Relaxed point defects in RbAlO2 (Pbca)

Each is one defect in a periodic cell, named by the atoms that it adds and removes. Nearby atoms may have rearranged, and its site needn't be the most stable one. Unless it was free, the lattice is the bulk crystal's, which may come from another functional.

One interstitial Rb atom (Al32O64Rb33, charge +1), loosely relaxed in r2SCAN:
129
Lattice="11.1254 0 0 0 11.1947 0 0 0 15.8375" pbc="T T T"
O 5.664 8.032 0.006
O 8.46 8.165 0.032
O 8.111 2.289 0.148
O 2.497 2.486 0.116
Rb 1.801 6.455 0.423
Al 4.28 8.538 0.931
Al 9.587 2.654 0.984
Al 3.955 2.818 1.032
Al 9.88 8.289 1.021
Rb 7.041 11.04 0.965
Rb 1.477 11.136 1.013
Rb 6.853 5.571 1.111
O 3.864 4.428 1.734
O 4.543 10.032 1.791
Rb 0.955 4.212 1.9
O 10.181 6.778 1.887
O 10.141 1.305 1.982
O 9.325 4.061 2.029
O 3.949 7.262 2.094
O 9.699 9.62 2.134
O 4.042 1.605 2.306
Rb 6.812 2.672 2.878
Al 3.945 5.712 2.928
Al 4.19 0.009 3.036
Al 9.587 5.53 2.983
Rb 6.973 8.457 2.963
Al 9.764 11.118 3.022
Rb 1.384 8.27 3.099
Rb 1.465 1.991 3.594
O 8.211 0.215 3.758
O 8.116 5.992 3.776
O 5.339 5.542 3.947
O 2.495 5.673 3.905
O 2.69 10.792 3.862
O 10.812 5.233 4.201
O 5.432 0.053 4.252
O 11.005 10.991 4.255
Rb 4.261 2.901 4.933
Al 6.82 5.564 4.875
Rb 9.57 2.664 4.965
Rb 9.801 8.239 4.99
Rb 4.257 8.397 5.049
Al 7.007 11.149 4.997
Al 1.222 5.318 5.051
Al 1.416 10.781 5.084
O 7.043 3.975 5.586
O 7.208 9.569 5.729
O 1.536 3.749 5.764
O 1.446 9.261 5.85
O 6.695 6.775 6.131
O 1.612 0.947 6.173
O 7.17 1.187 6.226
O 1.129 6.517 6.307
Al 6.905 2.791 6.887
Rb 4.101 5.527 6.911
Al 7.066 8.295 6.927
Rb 4.275 0.046 7.016
Al 1.342 2.505 6.977
Rb 9.586 5.493 6.962
Rb 9.76 11.043 6.987
Al 1.467 8.05 7.077
O 5.303 2.857 7.581
O 10.859 2.507 7.661
O 8.6 8.118 7.749
O 3.044 7.987 7.819
O 8.102 3.123 8.104
O 5.803 8.663 8.073
O 2.533 2.678 8.231
O 0.273 8.396 8.289
Rb 7.015 0.024 8.937
Al 4.142 2.829 8.892
Al 9.642 2.852 8.88
Al 4.308 8.418 8.946
Rb 1.429 11.084 8.901
Rb 1.431 5.517 8.991
Rb 6.894 5.618 8.975
Al 9.807 8.37 8.992
O 10.082 4.329 9.72
O 4.255 4.341 9.751
O 3.89 9.91 9.757
O 9.497 9.911 9.765
O 4.475 1.491 9.96
O 9.479 1.546 10.019
O 4.494 7.159 10.147
O 9.729 7.125 10.208
Rb 1.219 2.861 10.799
Al 4.3 0.006 10.862
Al 9.75 0.046 10.869
Rb 6.867 2.771 10.883
Al 9.75 5.543 10.939
Al 4.201 5.625 10.93
Rb 1.557 8.439 10.904
Rb 7.108 8.382 10.878
O 0.265 0.012 11.461
O 8.202 5.214 11.671
O 2.642 5.605 11.714
O 5.815 10.838 11.667
O 3.049 0.167 12.062
O 5.427 5.348 12.139
O 10.964 5.484 12.198
O 8.628 11.132 12.209
Al 1.439 0.271 12.717
Rb 4.018 2.836 12.762
Rb 9.556 2.777 12.884
Al 6.997 5.511 12.885
Al 1.399 5.742 12.924
Rb 4.37 8.443 12.889
Rb 9.838 8.42 12.865
Al 7.019 11.162 12.897
O 1.212 1.847 13.444
O 6.689 1.538 13.616
O 7.157 7.119 13.566
O 1.492 7.372 13.623
O 1.238 10.258 13.931
O 6.953 9.915 14.132
O 7.125 4.326 14.189
O 1.639 4.576 14.224
Al 1.462 8.759 14.702
Rb 4.211 0.139 14.796
Al 1.263 2.948 14.791
Rb 4.419 5.501 14.762
Al 7.064 8.316 14.84
Al 6.825 2.739 14.885
Rb 9.703 5.585 14.901
Rb 9.813 11.163 14.884
O 10.822 2.96 15.604
O 2.96 8.787 15.63
O 5.337 2.777 15.807
O 0.136 8.588 15.833

One interstitial Al atom (Al33O64Rb32, charge +3), loosely relaxed in r2SCAN:
129
Lattice="11.1254 0 0 0 11.1947 0 0 0 15.8375" pbc="T T T"
O 7.94 2.899 0.136
Al 3.472 4.417 0.096
O 0.153 8.18 0.081
O 5.792 7.998 0.182
O 2.518 2.95 0.637
Al 9.525 2.871 0.943
Al 4.208 7.986 0.873
Rb 7.075 11.186 0.915
Rb 7.03 5.544 1.009
Al 9.809 8.413 1.007
Rb 1.329 11.067 1.032
O 3.872 5.891 1.104
Rb 0.92 5.753 1.229
Al 4.122 2.381 1.301
O 4.368 0.732 1.598
O 9.791 1.288 1.64
O 9.443 6.915 1.848
O 9.529 4.089 2.185
O 4.119 9.059 2.25
O 10.074 9.701 2.154
O 4.319 3.564 2.527
Al 9.75 0.054 2.913
Al 4.147 5.275 2.897
Rb 7.027 8.41 2.944
Al 4.146 10.73 2.93
Al 9.58 5.62 3.036
Rb 1.089 2.797 3.113
Rb 1.407 8.382 3.144
Rb 7.01 2.737 3.179
O 5.584 5.906 3.62
O 2.601 11.061 3.659
O 8.177 11.182 3.651
O 2.737 5.63 3.811
O 11.093 5.794 3.866
O 10.971 0.415 4.11
O 5.426 10.887 4.09
O 8.326 5.699 4.21
Al 1.347 5.558 4.901
Al 6.765 5.65 4.947
Rb 9.716 8.395 4.93
Al 6.974 11.082 4.915
Al 1.355 11.192 4.905
Rb 4.284 8.218 5.032
Rb 4.063 2.589 5.107
Rb 9.613 2.815 5.141
O 1.21 4.015 5.699
O 6.499 4.118 5.744
O 1.145 9.662 5.719
O 7.065 1.353 5.859
O 7.251 9.717 5.98
O 1.769 1.239 6.065
O 1.38 6.84 6.074
O 6.656 6.927 6.132
Al 6.813 2.784 6.845
Al 1.353 2.739 6.89
Rb 9.803 5.655 6.895
Al 1.431 8.39 6.884
Rb 4.255 11.093 6.903
Rb 9.757 11.076 6.942
Rb 4.144 5.602 7.022
Al 7.055 8.354 7.068
O 3.022 8.538 7.569
O 10.978 2.454 7.738
O 5.406 2.462 7.813
O 8.206 3.085 7.871
O 2.619 3.177 8.006
O 8.533 8.103 8.003
O 0.226 8.485 8.148
O 5.782 8.639 8.229
Rb 1.39 0.017 8.806
Rb 6.978 0.097 8.842
Al 9.665 2.848 8.822
Al 4.109 2.919 8.875
Rb 1.467 5.744 8.931
Al 4.165 8.559 8.878
Rb 7.159 5.627 8.951
Al 9.886 8.378 9.089
O 10.07 4.337 9.663
O 4.551 4.407 9.687
O 3.88 10.01 9.811
O 3.894 7.19 9.925
O 9.43 1.545 9.977
O 9.654 9.872 10.005
O 3.884 1.679 10.063
O 10.108 7.097 10.3
Rb 1.248 2.783 10.716
Rb 6.872 2.823 10.812
Al 4.317 5.733 10.78
Rb 7.097 8.544 10.83
Al 4.116 0.174 10.865
Rb 1.399 8.627 10.912
Al 9.684 0.137 10.984
Al 10.031 5.479 10.986
O 5.707 0.075 11.59
O 5.813 6.03 11.65
O 0.084 0.283 11.852
O 8.564 5.271 11.886
O 3.037 5.379 11.939
O 2.931 0.069 12.152
O 8.445 0.089 12.247
O 0.197 5.051 12.177
Rb 4.218 8.747 12.432
Rb 4.072 2.788 12.719
Al 7.128 5.655 12.739
Rb 9.803 8.561 12.84
Al 6.833 0.058 12.927
Rb 9.569 2.787 12.927
Al 1.412 0.201 12.974
Al 1.661 5.592 12.956
O 1.414 7.197 13.536
O 6.687 4.274 13.74
O 7.347 7.04 13.804
O 6.584 9.791 13.878
O 6.484 1.419 14.014
O 1.496 1.675 13.984
O 1.233 10.016 14.045
Rb 4.621 6.221 14.128
O 2.233 4.554 14.559
Rb 9.753 5.773 14.688
Rb 9.788 0.041 14.828
Al 6.612 2.943 14.834
Al 1.442 8.433 14.772
Rb 4.116 10.981 14.801
Al 7.061 8.418 14.852
Al 1.335 2.982 15.071
O 10.856 3.245 15.641
O 2.999 8.349 15.556
O 4.934 3.301 15.721
O 8.507 8.809 15.744

One interstitial Al atom (Al33O64Rb32, charge +2, atomic moments summing to 0.7 μB), relaxed in r2SCAN:
129
Lattice="11.1254 0 0 0 11.1947 0 0 0 15.8375" pbc="T T T"
O 5.12 3.044 0.02
O 8.033 2.869 0.113
O 5.722 8.093 0.187
O 2.615 3.006 0.536
Rb 7.014 0.014 0.933
Rb 6.972 5.545 0.919
Al 9.564 2.837 0.976
Al 4.172 7.943 0.975
Al 9.779 8.393 0.971
Rb 1.359 11.041 1.016
Rb 1.026 5.765 1.134
Al 4.121 2.37 1.346
O 3.931 6.044 1.272
O 4.256 0.706 1.661
O 9.797 1.25 1.671
O 9.438 6.884 1.807
O 10.115 9.661 2.137
O 9.547 4.05 2.225
O 4.15 9.045 2.346
O 4.283 3.569 2.573
Al 9.752 0.003 2.914
Al 4.175 5.297 2.936
Rb 7.026 8.383 2.904
Al 9.62 5.611 3.012
Al 4.118 10.715 2.981
Rb 1.126 2.784 3.067
Rb 6.989 2.759 3.143
Rb 1.431 8.351 3.145
O 5.653 5.87 3.647
O 8.167 11.11 3.631
O 2.575 11.008 3.727
O 0.038 5.807 3.795
O 2.827 5.612 3.969
O 10.941 0.385 4.137
O 5.405 10.941 4.127
O 8.407 5.704 4.242
Al 1.35 5.548 4.915
Rb 9.706 8.38 4.919
Al 6.973 11.079 4.907
Al 1.32 11.172 4.942
Al 6.829 5.639 4.956
Rb 4.331 8.207 5.039
Rb 4.051 2.616 5.123
Rb 9.62 2.817 5.112
O 1.133 3.998 5.691
O 6.557 4.108 5.75
O 1.088 9.652 5.771
O 7.12 1.346 5.854
O 7.221 9.712 5.973
O 1.732 1.232 6.089
O 1.339 6.818 6.108
O 6.694 6.912 6.143
Al 6.836 2.768 6.844
Al 1.33 2.743 6.897
Rb 9.811 5.646 6.909
Al 1.427 8.37 6.907
Rb 4.239 11.106 6.88
Rb 9.731 11.095 6.942
Rb 4.135 5.629 6.964
Al 7.065 8.353 7.063
O 3.037 8.535 7.552
O 5.408 2.454 7.787
O 10.985 2.458 7.792
O 8.207 3.063 7.89
O 2.632 3.204 7.964
O 8.563 8.127 7.957
O 0.267 8.436 8.211
O 5.801 8.622 8.24
Rb 1.363 0.017 8.826
Al 4.122 2.974 8.839
Rb 6.985 0.082 8.861
Al 9.657 2.859 8.853
Rb 7.147 5.627 8.926
Al 4.174 8.593 8.868
Rb 1.461 5.733 8.969
Al 9.882 8.392 9.076
O 4.565 4.494 9.583
O 10.021 4.375 9.656
O 3.91 10.101 9.736
O 9.667 9.918 9.929
O 9.417 1.582 10.032
O 3.893 7.26 9.958
O 3.901 1.783 10.073
O 9.992 7.136 10.316
Rb 1.257 2.819 10.749
Al 4.13 0.259 10.822
Rb 6.85 2.859 10.819
Al 4.286 5.75 10.756
Rb 7.166 8.462 10.851
Rb 1.358 8.599 10.945
Al 9.7 0.132 10.972
Al 9.945 5.511 10.985
O 5.724 0.118 11.548
O 5.763 5.998 11.672
O 0.114 0.264 11.81
O 2.941 5.329 11.809
O 8.481 5.271 11.887
O 2.946 0.134 12.108
O 0.119 5.147 12.145
O 8.477 0.008 12.232
Rb 4.243 8.905 12.281
Rb 4.093 2.85 12.773
Al 7.056 5.627 12.798
Al 6.857 0.026 12.887
Rb 9.565 2.783 12.929
Al 1.623 5.566 12.924
Rb 9.794 8.53 12.924
Al 1.429 0.201 12.955
O 1.55 7.207 13.502
O 6.672 4.222 13.78
O 6.561 9.741 13.797
O 7.321 7.005 13.869
O 6.596 1.368 13.992
O 1.468 1.629 14.001
Rb 4.432 6.552 14.043
O 1.277 9.993 13.994
O 2.027 4.519 14.398
Rb 9.741 5.675 14.715
Rb 9.794 0.059 14.845
Al 1.444 8.422 14.758
Rb 4.134 10.969 14.838
Al 6.664 2.869 14.866
Al 7.01 8.421 14.863
Al 1.349 2.99 15.041
O 10.897 3.183 15.706
Al 3.691 4.393 15.773
O 0.04 8.153 15.766
O 2.879 8.394 15.751
O 8.435 8.849 15.78

O in place of one Rb atom (Al32O65Rb31, charge -1), loosely relaxed in r2SCAN:
128
Lattice="11.1254 0 0 0 11.1947 0 0 0 15.8375" pbc="T T T"
O 2.437 2.54 0.216
O 0.3 8.104 0.185
O 7.986 2.557 0.258
O 5.881 8.127 0.271
Al 4.004 2.726 0.987
Al 9.549 2.742 1.023
Rb 1.418 5.522 0.954
Rb 6.943 5.505 1.003
Al 4.324 8.318 1.049
Al 9.874 8.317 0.974
Rb 1.394 11.105 0.994
Rb 6.936 11.136 0.987
O 4.391 1.208 1.777
O 9.973 1.221 1.791
O 9.452 6.815 1.782
O 3.912 6.816 1.862
O 3.941 3.991 2.199
O 9.432 3.994 2.24
O 4.42 9.597 2.241
O 9.993 9.596 2.16
Rb 1.193 2.646 2.942
Rb 6.728 2.715 3.007
Al 4.171 5.524 3.015
Al 9.694 5.56 2.982
Rb 1.55 8.315 2.968
Rb 7.139 8.308 2.964
Al 9.742 11.134 2.963
Al 4.179 11.162 2.999
O 0.235 5.631 3.541
O 8.119 0.004 3.611
O 2.564 0.06 3.672
O 5.788 5.652 3.672
O 10.906 0.104 4.257
O 5.353 0.203 4.277
O 3 5.654 4.326
O 8.57 5.772 4.315
Al 1.361 5.413 4.843
Al 6.963 11.135 4.928
Rb 9.564 2.784 4.978
Al 6.952 5.552 4.992
Rb 4.34 8.293 4.964
Rb 9.838 8.403 4.984
Al 1.377 11.086 4.956
Rb 3.996 2.794 5.06
O 1.131 3.901 5.648
O 6.82 3.964 5.717
O 1.527 9.491 5.67
O 7.045 9.56 5.682
O 0.914 6.83 5.89
O 7.325 1.19 6.095
O 1.603 1.142 6.159
O 6.607 6.797 6.178
Al 1.281 2.694 6.923
Al 6.896 2.687 6.903
Al 7.044 8.325 6.925
Rb 4.149 11.111 6.93
Al 1.5 8.345 7.03
Rb 9.81 11.183 6.991
Rb 9.904 5.518 7.166
Rb 3.998 5.562 7.2
O 1.37 6.474 7.314
O 8.632 8.174 7.63
O 5.36 2.462 7.693
O 3.129 8.452 7.674
O 10.911 2.549 7.82
O 2.621 3.003 7.99
O 8.105 3.011 8.118
O 0.209 8.867 8.092
O 5.899 8.717 8.191
Rb 6.944 0.096 8.921
Al 4.113 2.783 8.866
Rb 6.987 5.627 8.88
Al 4.339 8.482 8.935
Al 9.806 8.516 8.876
Al 9.617 2.836 8.966
Rb 1.446 0.055 9.067
O 4.495 4.217 9.796
O 9.922 4.32 9.822
O 9.352 9.954 9.762
O 4.391 7.042 9.93
O 3.971 1.468 9.996
O 9.859 7.189 10.014
O 3.915 9.817 9.965
O 9.514 1.547 10.136
Rb 1.303 3.246 10.548
Rb 1.534 7.909 10.488
Al 9.701 0.005 10.936
Rb 6.81 2.869 10.941
Al 4.218 5.573 10.864
Al 9.762 5.68 10.886
Rb 7.13 8.449 10.927
Al 4.168 0.028 10.955
O 2.659 5.476 11.645
O 8.184 5.553 11.632
O 0.184 10.995 11.601
O 5.785 11.137 11.604
O 10.979 5.621 12.15
O 5.397 5.515 12.157
O 2.998 0.039 12.253
O 8.556 11.078 12.259
Rb 3.902 2.849 12.845
Rb 9.643 2.891 12.79
Rb 4.249 8.461 12.759
Rb 10.027 8.485 12.835
Al 1.36 0.064 12.87
Al 6.94 0.052 12.906
Al 1.441 5.667 12.884
Al 6.978 5.666 12.88
O 1.074 1.61 13.665
O 6.755 1.615 13.67
O 1.676 7.217 13.659
O 7.119 7.216 13.672
O 1.61 4.398 14.073
O 7.214 4.403 14.072
O 1.176 10.012 14.099
O 6.635 9.995 14.093
Rb 4.215 5.708 14.818
Rb 9.734 5.69 14.819
Rb 4.153 0.053 14.865
Rb 9.733 0.096 14.865
Al 1.199 2.882 14.857
Al 6.796 2.891 14.855
Al 1.556 8.481 14.86
Al 7.07 8.484 14.866
O 5.217 3.071 15.606
O 8.648 8.67 15.612
O 10.781 3.103 15.665
O 3.089 8.651 15.693

O in place of one Rb atom (Al32O65Rb31, charge -3), relaxed in r2SCAN:
128
Lattice="11.1254 0 0 0 11.1947 0 0 0 15.8375" pbc="T T T"
O 5.782 7.973 0.075
O 0.191 8.051 0.075
Al 9.808 8.297 0.92
Al 4.309 8.365 0.937
Rb 6.984 0.077 0.968
Al 9.665 2.705 1.018
Al 4.126 2.764 0.98
Rb 6.867 5.413 0.998
Rb 1.375 0.679 1.487
Rb 1.337 4.821 1.522
O 9.385 6.848 1.785
O 9.711 1.204 1.895
O 4.391 1.317 1.926
O 4.249 4.227 1.924
O 3.846 6.999 1.897
O 4.609 9.735 1.965
O 9.385 4.094 2.055
O 9.917 9.588 2.065
Rb 1.456 8.351 2.754
O 1.383 2.735 2.932
Al 4.122 5.641 2.94
Rb 7.091 8.35 2.929
Al 9.594 5.582 2.966
Al 9.728 11.046 2.983
Al 4.248 11.117 2.971
Rb 6.903 2.701 3.236
O 11.093 5.741 3.843
O 5.636 5.827 3.764
O 2.726 10.887 3.796
O 8.176 11.054 3.758
O 2.861 5.667 4.145
O 8.377 5.776 4.2
O 10.977 11.017 4.205
O 5.418 0.05 4.251
Rb 10.464 2.718 4.383
Rb 3.424 2.758 4.393
Al 1.314 5.574 4.944
Rb 4.226 8.365 4.942
Al 1.43 11.132 4.945
Al 6.841 5.615 4.987
Rb 9.915 8.325 4.983
Al 6.971 11.106 4.997
O 6.712 4.08 5.81
O 7.091 9.635 5.907
O 1.549 1.315 6.037
O 1.174 6.973 5.999
O 7.206 1.259 6.082
O 1.221 4.231 6.078
O 1.593 9.79 6.069
O 6.603 6.844 6.199
Rb 4.145 0.139 6.824
Rb 9.741 0.108 6.802
Rb 4.09 5.335 6.773
Rb 9.656 5.341 6.758
Al 6.861 2.748 6.919
Al 1.293 2.749 6.996
Al 1.563 8.335 7
Al 7.081 8.306 7.013
O 3.132 8.032 7.741
O 8.688 8.063 7.678
O 5.388 2.549 7.853
O 10.933 2.506 7.893
O 8.125 3.043 8.103
O 2.569 2.903 8.179
O 0.361 8.493 8.266
O 5.931 8.606 8.295
Rb 1.359 0.015 8.815
Rb 6.93 0.066 8.846
Rb 1.341 5.64 8.804
Rb 6.9 5.638 8.844
Al 9.865 8.46 8.913
Al 4.107 2.879 8.987
Al 9.622 2.881 8.979
Al 4.317 8.476 8.952
O 9.481 10.047 9.585
O 3.891 10.052 9.622
O 4.416 4.446 9.716
O 9.987 4.42 9.742
O 9.461 1.64 10.214
O 4.059 1.661 10.243
O 4.344 7.28 10.241
O 9.809 7.27 10.195
Al 4.185 0.037 10.891
Al 9.712 0.027 10.876
Rb 1.247 2.839 10.866
Rb 6.788 2.867 10.864
Al 4.121 5.68 10.929
Al 9.656 5.682 10.912
Rb 1.584 8.444 10.9
Rb 7.163 8.458 10.89
O 2.463 5.499 11.485
O 8.016 5.466 11.503
O 5.797 11.007 11.542
O 0.222 11.075 11.496
O 10.807 5.589 12.226
O 8.571 10.946 12.186
O 3.003 11.034 12.166
O 5.242 5.495 12.273
Al 1.381 0.015 12.809
Al 6.957 0.016 12.846
Al 1.331 5.671 12.816
Rb 9.604 2.856 12.919
Al 6.902 5.664 12.852
Rb 4.052 2.856 12.963
Rb 4.35 8.446 12.952
Rb 9.913 8.407 12.956
O 6.834 1.642 13.486
O 7.158 7.261 13.527
O 1.196 1.582 13.558
O 1.643 7.204 13.598
O 1.525 4.358 13.934
O 7.213 4.415 14.031
O 1.106 9.943 13.974
O 6.61 10.026 14.095
Al 1.322 2.843 14.772
Al 6.926 2.846 14.764
Al 1.492 8.458 14.827
Al 7.032 8.464 14.796
Rb 9.88 0.027 14.978
Rb 4.017 0.06 14.976
Rb 9.856 5.544 15.02
Rb 3.919 5.615 15.033
O 3.028 8.667 15.627
O 8.567 8.655 15.587
O 2.763 2.628 15.72
O 5.456 2.859 15.668
O 10.968 2.884 15.689
O 8.262 2.516 15.816

O in place of one Rb atom (Al32O65Rb31, charge -2, atomic moments summing to 0.8 μB), relaxed in r2SCAN:
128
Lattice="11.1254 0 0 0 11.1947 0 0 0 15.8375" pbc="T T T"
O 8.235 2.49 0.019
O 0.223 8.021 0.108
O 5.794 7.997 0.094
Al 9.829 8.301 0.928
Rb 6.969 0.041 0.974
Al 4.124 2.749 0.962
Al 9.654 2.714 1.018
Rb 6.881 5.432 0.999
Al 4.31 8.365 0.951
Rb 1.381 0.498 1.35
Rb 1.34 4.991 1.406
O 9.383 6.861 1.805
O 9.808 1.245 1.931
O 4.356 1.306 1.923
O 3.825 6.964 1.862
O 4.197 4.182 1.954
O 4.597 9.701 2.034
O 9.411 4.091 2.071
O 9.955 9.614 2.054
Rb 1.474 8.354 2.801
O 1.311 2.718 2.926
Al 4.127 5.629 2.93
Rb 7.104 8.35 2.938
Al 9.604 5.584 2.972
Al 4.238 11.117 2.989
Al 9.732 11.062 2.986
Rb 6.865 2.712 3.189
O 5.651 5.837 3.732
O 8.148 11.084 3.703
O 0 5.741 3.807
O 2.686 10.945 3.769
O 2.861 5.611 4.132
O 8.399 5.728 4.224
O 10.948 11.039 4.241
O 5.396 0.105 4.277
Rb 3.462 2.74 4.426
Rb 10.258 2.717 4.53
Al 1.314 5.576 4.941
Al 6.84 5.604 4.978
Rb 9.917 8.323 4.975
Rb 4.251 8.359 4.952
Al 1.413 11.127 4.955
Al 6.975 11.128 4.983
O 6.647 4.062 5.777
O 7.093 9.639 5.871
O 1.568 1.328 6.01
O 1.196 4.2 6.022
O 1.186 6.964 5.999
O 7.266 1.275 6.066
O 1.601 9.777 6.053
O 6.615 6.843 6.185
Rb 4.095 5.36 6.8
Rb 9.673 5.416 6.82
Rb 9.733 0.03 6.862
Rb 4.142 0.089 6.859
Al 6.853 2.75 6.908
Al 1.281 2.748 6.984
Al 1.567 8.331 7.001
Al 7.079 8.317 6.995
O 3.136 8.033 7.737
O 8.686 8.09 7.668
O 5.375 2.516 7.829
O 10.905 2.494 7.845
O 8.112 3.093 8.089
O 2.556 2.93 8.161
O 0.358 8.493 8.256
O 5.924 8.622 8.272
Rb 1.359 0.023 8.833
Rb 1.371 5.642 8.831
Rb 6.927 0.07 8.863
Rb 6.903 5.66 8.866
Al 9.865 8.453 8.913
Al 4.098 2.866 8.969
Al 9.614 2.881 8.956
Al 4.32 8.467 8.953
O 9.486 10.026 9.607
O 4.422 4.425 9.712
O 10.017 4.4 9.743
O 3.878 10.025 9.651
O 4.027 1.641 10.217
O 9.452 1.624 10.175
O 9.813 7.244 10.175
O 4.36 7.255 10.224
Al 4.167 0.032 10.9
Al 9.71 0.028 10.874
Rb 1.244 2.845 10.861
Rb 6.78 2.863 10.857
Al 4.144 5.662 10.927
Al 9.683 5.665 10.911
Rb 1.587 8.449 10.899
Rb 7.165 8.456 10.892
O 8.054 5.44 11.524
O 2.5 5.484 11.519
O 0.212 11.086 11.515
O 5.779 11.017 11.555
O 10.842 5.588 12.221
O 2.987 11.047 12.184
O 8.562 10.96 12.177
O 5.28 5.475 12.258
Al 1.367 0.031 12.832
Al 6.953 0.017 12.844
Al 1.357 5.685 12.836
Rb 4.036 2.854 12.942
Rb 9.598 2.859 12.887
Al 6.929 5.648 12.858
Rb 4.36 8.441 12.933
Rb 9.923 8.416 12.935
O 6.834 1.636 13.502
O 7.17 7.243 13.546
O 1.175 1.61 13.566
O 1.661 7.233 13.599
O 1.546 4.399 13.993
O 1.087 9.977 14.024
O 7.233 4.411 14.054
O 6.63 10.016 14.089
Al 6.926 2.842 14.772
Al 1.315 2.862 14.783
Al 1.5 8.475 14.841
Al 7.048 8.46 14.802
Rb 9.808 0.045 14.935
Rb 4.07 0.064 14.924
Rb 3.998 5.619 14.989
Rb 9.826 5.57 14.982
O 3.034 8.711 15.646
O 8.588 8.653 15.591
O 5.444 2.873 15.661
O 10.974 2.917 15.724
O 2.732 2.6 15.756

O in place of one Al atom (Al31O65Rb32, charge +1, atomic moments summing to 1.7 μB), loosely relaxed in r2SCAN:
128
Lattice="11.1254 0 0 0 11.1947 0 0 0 15.8375" pbc="T T T"
O 2.562 2.472 0.059
O 8.13 2.506 0.126
O 0.363 8.43 0.085
O 5.947 8.12 0.262
Al 4.032 2.74 0.992
Al 9.6 2.767 1.032
Rb 6.994 5.531 1.027
Rb 1.368 5.664 1.035
Al 4.371 8.315 0.998
Al 9.938 8.387 0.952
Rb 7.054 11.132 0.999
Rb 1.417 11.18 1.04
O 9.668 6.834 1.737
O 4.433 1.264 1.837
O 10.033 1.253 1.804
O 3.924 6.844 1.825
O 4.38 9.636 2.134
O 3.804 4.025 2.151
O 9.386 4.017 2.239
O 9.941 9.626 2.18
Rb 6.739 2.734 2.969
Rb 1.199 2.776 2.988
Al 4.119 5.541 2.976
Al 9.706 5.577 2.977
Rb 7.177 8.342 2.986
Rb 1.577 8.367 3.007
Al 4.198 11.158 2.977
Al 9.764 11.174 2.98
O 5.733 5.575 3.641
O 2.592 0.087 3.663
O 8.16 0.134 3.664
O 0.172 5.625 3.693
O 8.49 5.815 4.224
O 5.372 0.086 4.264
O 10.935 0.106 4.268
O 2.96 5.745 4.271
Rb 9.525 2.741 4.944
Al 6.901 5.555 4.942
Rb 4.338 8.316 4.93
Al 1.411 11.146 4.948
Al 6.976 11.156 4.945
Rb 3.982 2.734 4.956
Al 1.367 5.547 4.966
Rb 9.918 8.358 4.977
O 1.607 9.589 5.732
O 7.189 9.606 5.733
O 1.243 3.997 5.764
O 6.754 4.029 5.809
O 1.662 1.213 6.13
O 7.197 1.233 6.126
O 1.075 6.812 6.135
O 6.58 6.84 6.085
Al 1.245 2.709 6.939
Rb 9.707 5.502 6.889
Al 1.488 8.315 6.928
Al 7.046 8.316 6.906
Rb 4.155 11.072 6.873
Rb 9.704 11.15 6.904
Al 6.786 2.712 6.97
Rb 4.133 5.498 6.961
O 10.788 2.553 7.679
O 8.583 8.047 7.701
O 3.025 8.115 7.742
O 5.24 2.446 7.789
O 0.227 8.688 8.088
O 5.816 8.698 8.102
O 2.442 2.997 8.186
O 8.005 3.024 8.188
Rb 1.372 0.045 8.808
Rb 6.831 0.072 8.852
Al 9.589 2.89 8.911
Rb 1.373 5.603 8.882
Rb 6.952 5.65 8.875
Al 4.286 8.438 8.907
Al 9.813 8.453 8.875
Al 3.986 2.801 8.974
O 9.287 9.988 9.601
O 10.002 4.397 9.703
O 4.438 4.295 9.763
O 3.844 9.924 9.76
O 9.562 1.628 10.131
O 4.419 7.134 10.066
O 9.916 7.228 10.118
O 3.802 1.542 10.23
Al 9.551 0.038 10.802
Rb 1.617 8.352 10.8
Rb 1.138 2.796 10.937
Rb 6.728 2.864 10.878
Al 4.194 5.603 10.896
Al 9.75 5.661 10.888
Rb 7.132 8.42 10.851
Al 4.125 11.174 10.918
O 0.026 10.562 11.181
O 2.584 5.484 11.573
O 8.146 5.484 11.574
O 5.694 11.044 11.627
O 5.361 5.477 12.198
O 10.928 5.516 12.184
O 8.477 11.144 12.156
O 3.178 10.769 12.513
Rb 9.441 2.933 12.849
Al 1.412 5.698 12.849
Rb 9.945 8.46 12.839
Al 6.891 0.058 12.898
Al 6.973 5.647 12.864
Rb 4.488 8.305 12.876
O 1.777 10.96 12.884
Rb 3.963 2.868 12.954
O 1.58 7.324 13.523
O 6.66 1.622 13.648
O 7.175 7.209 13.637
O 0.763 1.861 13.656
O 7.225 4.395 14.059
O 1.691 4.543 14.139
O 6.709 9.989 14.083
O 1.457 10.231 14.062
Rb 9.843 0.101 14.773
Rb 9.727 5.711 14.834
Al 1.664 8.502 14.776
Al 6.832 2.884 14.855
Al 1.25 3.037 14.91
Rb 4.239 5.654 14.92
Al 7.131 8.471 14.853
Rb 4.255 0.041 15.024
O 3.198 8.58 15.552
O 8.708 8.653 15.584
O 5.332 3.108 15.722
O 10.906 3.266 15.807
